Relaxed structures: Pnma SrZrO3(101) on I4/mmm XeF2(101)

1 cell of SrZrO3(101) on 4 of XeF2(101), with [010] along [10-1]; the film is strained by +0.2% and −0.7% in the plane and +0.3% along its normal. The learned potential PET-MAD placed the film on the substrate, for up to three pairs of terminations. DFT then relaxed up to 6 Å on each side of the interface, with the rest of the substrate held and the rest of the film rigid, and the same atoms of each slab alone.

The interface (48 F, 60 O, 20 Sr, 24 Xe and 20 Zr atoms), relaxed in r2SCAN+rVV10:
172
Lattice="0 8.1428 0 -8.2253 0 0 0 0 56" pbc="T T F"
F -6.194 3.409 7.572
F -2.081 3.409 7.572
F -4.137 7.48 7.572
F -0.025 7.48 7.572
Xe -6.19 1.685 8.628
Xe -2.077 1.685 8.628
Xe -4.133 5.757 8.628
Xe -0.021 5.757 8.628
F -4.128 4.013 9.67
F -0.015 4.013 9.67
F -6.184 8.084 9.67
F -2.071 8.084 9.67
F -4.119 1.534 11.186
F -0.006 1.534 11.186
F -6.175 5.605 11.186
F -2.062 5.605 11.186
Xe -6.174 3.882 12.258
Xe -2.061 3.882 12.258
Xe -4.117 7.954 12.258
Xe -0.005 7.954 12.258
F -6.169 2.16 13.322
F -2.056 2.16 13.322
F -4.113 6.231 13.322
F 0 6.231 13.322
F -4.113 3.657 14.828
F 0 3.657 14.828
F -6.169 7.728 14.828
F -2.056 7.728 14.828
Xe -4.113 1.911 15.85
Xe 0 1.911 15.85
Xe -6.169 5.983 15.85
Xe -2.056 5.983 15.85
F -4.113 0.166 16.872
F 0 0.166 16.872
F -6.169 4.237 16.872
F -2.056 4.237 16.872
F -6.169 1.663 18.378
F -2.056 1.663 18.378
F -4.113 5.734 18.378
F 0 5.734 18.378
Xe -4.113 3.989 19.4
Xe 0 3.989 19.4
Xe -6.169 8.06 19.4
Xe -2.056 8.06 19.4
F -4.113 2.243 20.421
F 0 2.243 20.421
F -6.169 6.314 20.421
F -2.056 6.314 20.421
F -6.169 3.74 21.928
F -2.056 3.74 21.928
F -4.113 7.811 21.928
F 0 7.811 21.928
Xe -6.139 2.016 22.97
Xe -2.045 2.015 22.974
Xe -4.127 6.089 22.976
Xe -0.034 6.088 22.968
F -6.089 0.296 24.014
F -2.037 0.28 23.998
F -4.134 4.359 24.012
F -0.085 4.367 24.013
F -6.349 5.843 25.429
F -8.035 1.772 25.453
F -2.636 6.005 25.794
F -3.429 1.873 25.895
Xe -0.051 0.17 26.636
Xe -6.179 4.244 26.623
Xe -2.035 4.361 26.76
Xe -4.168 0.276 26.852
F -5.981 2.491 27.722
F -1.23 2.699 27.669
F -0.303 6.563 27.72
F -5.149 6.804 27.714
O -1.121 0.46 29.457
O -5.487 4.54 29.626
O -3.24 2.605 29.779
O -3.18 6.479 29.794
Zr -1.175 2.429 29.96
Zr -5.285 2.52 29.977
Zr -5.256 6.537 29.991
Zr -1.138 6.624 29.958
O -1.06 4.533 30.126
O -5.215 0.466 30.177
O -7.354 2.415 30.331
O -7.302 6.651 30.353
Sr -3.117 4.522 31.719
Sr -7.276 4.528 31.793
Sr -7.411 0.464 31.947
O -1.453 2.14 31.937
O -5.008 2.843 31.945
O -1.399 6.94 31.934
Sr -3.359 0.447 31.965
O -4.942 6.241 31.957
O -5.481 0.463 33.576
O -7.338 2.814 33.73
O -1.528 4.536 33.706
O -7.327 6.25 33.724
Zr -5.286 2.5 34.003
Zr -1.167 2.489 34.004
Zr -5.282 6.569 34.008
Zr -1.158 6.58 34.003
O -0.779 0.465 34.248
O -3.226 2.198 34.295
O -3.216 6.875 34.302
O -5.05 4.535 34.376
Sr -7.242 4.533 35.895
Sr -3.085 4.537 35.945
O -5.586 2.183 36.046
O -0.888 2.82 36.047
O -0.875 6.253 36.048
O -5.597 6.891 36.045
Sr -3.39 0.463 36.15
Sr -7.456 0.468 36.2
O -1.425 0.465 37.715
O -3.253 2.824 37.811
O -3.251 6.248 37.803
O -5.705 4.537 37.876
Zr -5.31 2.5 38.106
Zr -1.196 2.501 38.105
Zr -5.308 6.571 38.106
Zr -1.197 6.572 38.105
O -4.915 0.463 38.335
O -7.365 2.173 38.399
O -7.366 6.89 38.41
O -0.968 4.535 38.493
Sr -3.16 4.533 40.012
Sr -7.229 4.537 40.061
O -1.504 2.183 40.163
O -5.032 2.82 40.164
O -5.019 6.253 40.165
O -1.515 6.891 40.162
Sr -7.534 0.463 40.266
Sr -3.374 0.468 40.316
O -5.569 0.465 41.832
O -7.397 2.824 41.928
O -7.395 6.248 41.92
O -1.623 4.537 41.992
Zr -5.34 2.501 42.221
Zr -1.228 2.5 42.223
Zr -5.341 6.572 42.222
Zr -1.227 6.571 42.222
O -0.833 0.463 42.452
O -3.284 2.173 42.515
O -3.284 6.89 42.527
O -5.112 4.535 42.61
Sr -7.317 4.536 44.109
Sr -3.155 4.538 44.16
Sr -3.445 0.465 44.344
O -5.628 2.176 44.258
O -0.975 2.82 44.276
O -0.97 6.25 44.276
O -5.633 6.893 44.258
Sr -7.513 0.465 44.42
O -1.566 0.464 46.015
O -3.31 2.901 46.114
O -5.815 4.536 46.091
O -3.31 6.168 46.113
Zr -5.367 2.485 46.359
Zr -1.259 2.527 46.375
Zr -1.259 6.545 46.375
Zr -5.366 6.586 46.359
O -4.892 0.463 46.514
O -7.427 2.099 46.567
O -7.427 6.968 46.572
O -0.932 4.536 46.779
Sr -7.103 4.537 48.196
Sr -3.33 4.535 48.157
Sr -7.793 0.464 48.332
Sr -3.245 0.464 48.299
O -1.472 2.134 48.389
O -5.212 2.841 48.365
O -5.21 6.229 48.366
O -1.471 6.939 48.387

The strained slab of Pnma SrZrO3(101) alone (60 O, 20 Sr and 20 Zr atoms), relaxed in r2SCAN+rVV10:
100
Lattice="0 8.1428 0 -8.2253 0 0 0 0 32" pbc="T T F"
O -1.095 0.466 6.535
O -5.427 4.538 6.703
O -3.21 2.561 6.902
O -3.21 6.513 6.902
Zr -1.17 2.427 7.038
Zr -1.17 6.647 7.039
Zr -5.253 2.538 7.064
Zr -5.252 6.538 7.066
O -1.086 4.537 7.22
O -5.248 0.466 7.287
O -7.325 2.444 7.317
O -7.325 6.63 7.319
Sr -7.288 4.537 8.824
Sr -3.124 4.537 8.776
Sr -7.386 0.465 8.945
Sr -3.354 0.466 9.011
O -1.384 2.12 8.994
O -5.01 2.845 9.01
O -5.006 6.232 9.011
O -1.386 6.954 8.995
O -5.488 0.466 10.635
O -7.333 2.829 10.794
O -1.532 4.538 10.768
O -7.332 6.246 10.787
Zr -5.288 2.501 11.068
Zr -1.156 2.49 11.065
Zr -5.29 6.574 11.07
Zr -1.154 6.585 11.067
O -0.783 0.466 11.327
O -3.221 2.196 11.337
O -3.221 6.876 11.344
O -5.047 4.538 11.436
Sr -7.239 4.535 12.955
Sr -3.082 4.539 13.004
O -5.583 2.185 13.106
O -0.886 2.822 13.107
O -0.872 6.256 13.108
O -5.594 6.894 13.105
Sr -3.387 0.466 13.21
Sr -7.453 0.47 13.259
O -1.422 0.468 14.775
O -3.25 2.826 14.871
O -5.702 4.54 14.935
O -3.248 6.251 14.863
Zr -5.307 2.503 15.166
Zr -1.194 2.503 15.164
Zr -5.305 6.573 15.165
Zr -1.194 6.575 15.165
O -4.912 0.465 15.395
O -7.362 2.175 15.458
O -7.363 6.893 15.47
O -0.966 4.538 15.553
Sr -7.226 4.539 17.121
Sr -3.158 4.535 17.072
O -1.501 2.185 17.222
O -5.029 2.822 17.224
O -5.016 6.256 17.225
O -1.512 6.894 17.222
Sr -7.531 0.466 17.326
Sr -3.372 0.47 17.376
O -5.566 0.468 18.891
O -7.394 2.826 18.988
O -7.392 6.251 18.98
O -1.62 4.54 19.052
Zr -5.337 2.503 19.281
Zr -1.225 2.503 19.282
Zr -5.338 6.575 19.281
Zr -1.224 6.573 19.282
O -0.831 0.465 19.512
O -3.281 2.175 19.575
O -3.281 6.893 19.587
O -5.109 4.538 19.67
Sr -7.314 4.538 21.169
Sr -3.152 4.541 21.22
O -5.625 2.179 21.318
O -0.972 2.822 21.335
O -0.967 6.253 21.336
O -5.63 6.895 21.318
Sr -3.442 0.467 21.404
Sr -7.51 0.467 21.48
O -1.563 0.466 23.075
O -3.307 2.904 23.174
O -5.812 4.538 23.151
O -3.307 6.17 23.172
Zr -5.364 2.487 23.419
Zr -1.256 2.529 23.434
Zr -1.256 6.547 23.434
Zr -5.363 6.588 23.418
O -4.889 0.466 23.574
O -7.425 2.102 23.627
O -7.424 6.97 23.632
O -0.929 4.538 23.839
Sr -3.328 4.537 25.217
Sr -7.1 4.54 25.255
Sr -7.79 0.466 25.392
Sr -3.243 0.467 25.358
O -1.469 2.136 25.448
O -5.209 2.843 25.425
O -5.207 6.232 25.425
O -1.468 6.941 25.447

The interface (48 F, 60 O, 20 Sr, 24 Xe and 20 Zr atoms), relaxed in r2SCAN+rVV10:
172
Lattice="0 8.1428 0 -8.2253 0 0 0 0 56" pbc="T T F"
F -6.194 3.409 7.443
F -2.081 3.409 7.443
F -4.137 7.48 7.443
F -0.025 7.48 7.443
Xe -6.19 1.685 8.5
Xe -2.077 1.685 8.5
Xe -4.133 5.757 8.5
Xe -0.021 5.757 8.5
F -4.128 4.013 9.542
F -0.015 4.013 9.542
F -6.184 8.084 9.542
F -2.071 8.084 9.542
F -4.119 1.534 11.058
F -0.006 1.534 11.058
F -6.175 5.605 11.058
F -2.062 5.605 11.058
Xe -6.174 3.882 12.129
Xe -2.061 3.882 12.129
Xe -4.117 7.954 12.129
Xe -0.005 7.954 12.129
F -6.169 2.16 13.193
F -2.056 2.16 13.193
F -4.113 6.231 13.193
F 0 6.231 13.193
F -4.113 3.657 14.7
F 0 3.657 14.7
F -6.169 7.728 14.7
F -2.056 7.728 14.7
Xe -4.113 1.911 15.721
Xe 0 1.911 15.721
Xe -6.169 5.983 15.721
Xe -2.056 5.983 15.721
F -4.113 0.166 16.743
F 0 0.166 16.743
F -6.169 4.237 16.743
F -2.056 4.237 16.743
F -6.169 1.663 18.249
F -2.056 1.663 18.249
F -4.113 5.734 18.249
F 0 5.734 18.249
Xe -4.113 3.989 19.271
Xe 0 3.989 19.271
Xe -6.169 8.06 19.271
Xe -2.056 8.06 19.271
F -4.113 2.243 20.293
F 0 2.243 20.293
F -6.169 6.314 20.293
F -2.056 6.314 20.293
F -6.169 3.74 21.799
F -2.056 3.74 21.799
F -4.113 7.811 21.799
F 0 7.811 21.799
Xe -2.061 1.984 22.805
Xe -8.22 6.094 22.825
Xe -6.161 2.018 22.859
Xe -4.119 6.103 22.857
F -2.002 0.222 23.759
F -6.204 0.3 23.897
F -8.207 4.382 23.899
F -4.136 4.373 23.904
F -0.115 1.823 25.266
F -2.212 5.893 25.347
F -3.861 1.544 25.525
F -5.808 6.052 25.536
Xe -0.1 0.128 26.334
Xe -2.009 4.219 26.385
Xe -6.201 4.311 26.416
F -0.077 6.47 27.348
F -6.771 2.591 27.357
Xe -4.279 0.836 27.491
F -1.684 2.555 27.556
F -3.854 6.223 28.229
O -4.744 0.523 29.449
Sr -6.141 6.259 29.398
Sr -1.807 6.307 29.492
O -4.645 3.795 29.723
O -8.054 4.603 29.671
O -8.041 8.056 29.653
Sr -6.593 2.319 29.856
Sr -2.475 2.357 29.943
O -2.306 8.083 31.21
O -0.491 2.267 31.348
O -2.28 4.599 31.316
O -4.797 6.334 31.445
Zr -0.191 0.21 31.607
Zr -4.369 4.294 31.634
Zr -0.197 4.32 31.647
Zr -4.316 0.189 31.746
O -6.358 0.586 31.937
O -3.928 2.213 31.953
O -6.401 3.965 32.048
O -0.053 6.341 32.099
Sr -6.284 6.282 33.643
Sr -2.151 6.27 33.605
O -0.522 0.523 33.733
O -0.541 3.997 33.749
O -4.03 4.603 33.745
O -4.022 7.997 33.704
Sr -6.575 2.249 33.845
Sr -2.354 2.274 33.899
O -4.581 2.242 35.394
O -6.409 4.601 35.491
O -6.407 8.025 35.483
O -0.636 6.314 35.555
Zr -4.353 0.207 35.784
Zr -0.239 0.205 35.785
Zr -4.353 4.277 35.784
Zr -0.241 4.277 35.785
O -8.071 2.239 36.014
O -2.297 0.524 36.09
O -2.296 3.95 36.078
O -4.125 6.312 36.173
Sr -6.317 6.31 37.691
Sr -2.16 6.313 37.741
O -4.671 0.525 37.842
O -4.66 3.959 37.842
O -8.189 4.597 37.844
O -8.175 8.03 37.845
Sr -2.465 2.24 37.946
Sr -6.531 2.244 37.996
O -0.5 2.242 39.511
O -2.328 4.601 39.608
O -2.326 8.025 39.599
O -4.779 6.314 39.672
Zr -4.383 0.205 39.902
Zr -0.272 0.207 39.901
Zr -4.384 4.277 39.902
Zr -0.271 4.277 39.901
O -3.99 2.239 40.131
O -6.44 0.524 40.206
O -6.44 3.95 40.195
O -0.043 6.312 40.289
Sr -2.235 6.31 41.808
Sr -6.304 6.313 41.858
O -0.59 0.525 41.959
O -0.579 3.959 41.959
O -4.107 4.597 41.961
O -4.094 8.03 41.962
Sr -6.608 2.24 42.063
Sr -2.449 2.244 42.113
O -4.644 2.242 43.628
O -6.471 4.601 43.725
O -6.47 8.025 43.716
O -0.698 6.314 43.789
Zr -4.401 0.206 43.996
Zr -0.311 0.199 44.005
Zr -4.404 4.278 43.998
Zr -0.312 4.286 44.006
O -2.356 0.545 44.288
O -8.137 2.242 44.287
O -2.357 3.938 44.281
O -4.188 6.313 44.425
O -4.709 0.527 46.047
O -4.705 3.953 46.049
Sr -6.338 6.314 46.014
O -0.06 4.636 46.073
Sr -2.306 6.315 46.119
O -0.056 7.99 46.072
Sr -6.574 2.243 46.295
Sr -2.412 2.244 46.263
O -2.365 0.129 47.751
O -2.365 4.355 47.755
O -4.469 6.312 47.776
O -0.4 2.242 47.852
Zr -0.289 0.133 48.03
Zr -4.45 0.238 47.997
Zr -4.451 4.244 47.999
Zr -0.291 4.352 48.032
O -6.478 0.308 48.207
O -6.478 4.179 48.202
O -4.23 2.241 48.308
O -0.341 6.314 48.516

The strained slab of Pnma SrZrO3(101) alone (60 O, 20 Sr and 20 Zr atoms), relaxed in r2SCAN+rVV10:
100
Lattice="0 8.1428 0 -8.2253 0 0 0 0 32" pbc="T T F"
O -0.01 4.739 6.548
O -0.011 8.075 6.548
O -4.482 0.647 6.575
O -4.481 4.026 6.575
Sr -1.909 6.407 6.61
Sr -6.455 6.407 6.652
Sr -6.372 2.337 6.792
Sr -2.59 2.334 6.755
O -0.535 2.336 8.159
O -2.268 4.767 8.373
O -4.8 6.408 8.422
O -2.269 8.049 8.37
Zr -4.332 0.287 8.582
Zr -0.216 0.325 8.563
Zr -0.216 4.346 8.563
Zr -4.331 4.386 8.582
O -6.388 0.701 8.819
O -6.387 3.971 8.818
O -3.888 2.336 8.854
O -8.12 6.407 8.908
Sr -2.187 6.408 10.521
Sr -6.253 6.406 10.598
O -0.498 0.618 10.657
O -0.493 4.054 10.657
O -4.069 4.697 10.672
O -4.064 8.121 10.673
Sr -6.544 2.336 10.78
Sr -2.378 2.336 10.835
O -4.583 2.337 12.327
O -6.411 4.696 12.424
O -6.41 8.12 12.415
O -0.638 6.409 12.488
Zr -4.356 0.301 12.717
Zr -0.241 0.3 12.718
Zr -4.355 4.372 12.717
Zr -0.243 4.372 12.718
O -8.073 2.334 12.947
O -2.299 0.619 13.022
O -2.299 4.045 13.011
O -4.127 6.407 13.105
Sr -6.319 6.405 14.624
Sr -2.162 6.408 14.673
O -4.674 0.621 14.774
O -4.663 4.054 14.775
O -8.191 4.692 14.776
O -8.177 8.125 14.777
Sr -6.533 2.339 14.928
Sr -2.467 2.335 14.878
O -0.502 2.337 16.444
O -2.33 4.696 16.54
O -2.328 8.12 16.532
O -4.781 6.409 16.604
Zr -4.385 0.3 16.834
Zr -0.274 0.301 16.834
Zr -4.386 4.372 16.835
Zr -0.273 4.372 16.833
O -6.443 0.619 17.139
O -3.992 2.334 17.064
O -6.442 4.045 17.127
O -0.045 6.407 17.222
Sr -2.237 6.405 18.741
Sr -6.306 6.408 18.79
O -0.592 0.621 18.891
O -0.581 4.054 18.891
O -4.109 4.692 18.893
O -4.096 8.125 18.894
Sr -6.61 2.335 18.995
Sr -2.451 2.339 19.045
O -4.646 2.337 20.56
O -6.472 8.12 20.649
O -6.473 4.696 20.657
O -0.7 6.409 20.721
Zr -4.403 0.301 20.928
Zr -0.314 0.294 20.937
Zr -4.406 4.373 20.93
Zr -0.314 4.381 20.938
O -2.358 0.64 21.221
O -8.139 2.337 21.22
O -2.359 4.033 21.213
O -4.19 6.408 21.357
Sr -6.34 6.409 22.946
O -4.711 0.622 22.98
O -4.707 4.048 22.981
O -0.063 4.731 23.005
O -0.058 8.085 23.004
Sr -2.309 6.41 23.052
Sr -6.576 2.338 23.228
Sr -2.414 2.339 23.195
O -2.368 0.224 24.683
O -2.367 4.45 24.687
O -4.471 6.407 24.709
O -0.402 2.337 24.785
Zr -4.453 0.333 24.93
Zr -4.453 4.339 24.931
Zr -0.291 0.228 24.962
Zr -0.294 4.447 24.964
O -6.48 0.403 25.139
O -6.48 4.274 25.134
O -4.232 2.336 25.24
O -0.343 6.409 25.449
